Relaxed surfaces of Mg2IrH5 (P4/nmm)

Miller indices refer to the conventional cell with roughly a = 4.6 Å, c = 6.7 Å. A slab's termination, or an adsorbate's site, needn't be the most stable one. Unless it was free, the lattice is the bulk crystal's, which may come from another functional.

A (101) slab (30 H, 6 Ir and 12 Mg atoms), relaxed in r2SCAN:
48
Lattice="4.5684 0 0 0 8.3117 0 0 0 23.9907" pbc="T T F"
H 2.311 3.096 7.035
H 4.541 3.096 7.035
H 3.426 1.044 7.125
H 0.044 6.906 7.054
H 2.24 6.906 7.054
Mg 1.142 1.11 7.46
Mg 3.426 5.162 7.615
Ir 3.426 2.447 8.07
Ir 1.142 6.65 8.271
H 1.142 8.143 9.031
Mg 1.142 3.915 9.111
Mg 3.426 8.081 9.083
H 0.009 1.997 9.174
H 2.275 1.997 9.174
H 2.308 6.063 9.281
H 4.545 6.063 9.281
H 2.303 4.55 10.945
H 4.55 4.55 10.945
H 0.02 0.595 10.979
H 2.264 0.595 10.979
Mg 3.426 2.63 11.07
Mg 1.142 6.848 11.061
H 3.426 6.765 11.176
Ir 3.426 8.255 11.95
Ir 1.142 4.125 12.041
H 1.142 5.616 12.814
Mg 1.142 1.439 12.921
Mg 3.426 5.533 12.93
H 2.305 3.474 13.012
H 4.548 3.474 13.012
H 0.019 7.83 13.045
H 2.266 7.83 13.045
H 0.023 6.317 14.71
H 2.261 6.317 14.71
H 2.294 2.072 14.817
H 4.559 2.072 14.817
Mg 3.426 0.153 14.88
Mg 1.142 4.299 14.908
H 3.426 4.237 14.959
Ir 3.426 5.73 15.72
Ir 1.142 1.622 15.921
Mg 1.142 7.218 16.376
Mg 3.426 2.959 16.531
H 1.142 3.025 16.865
H 2.328 5.474 16.937
H 4.524 5.474 16.937
H 0.027 0.973 16.956
H 2.257 0.973 16.956
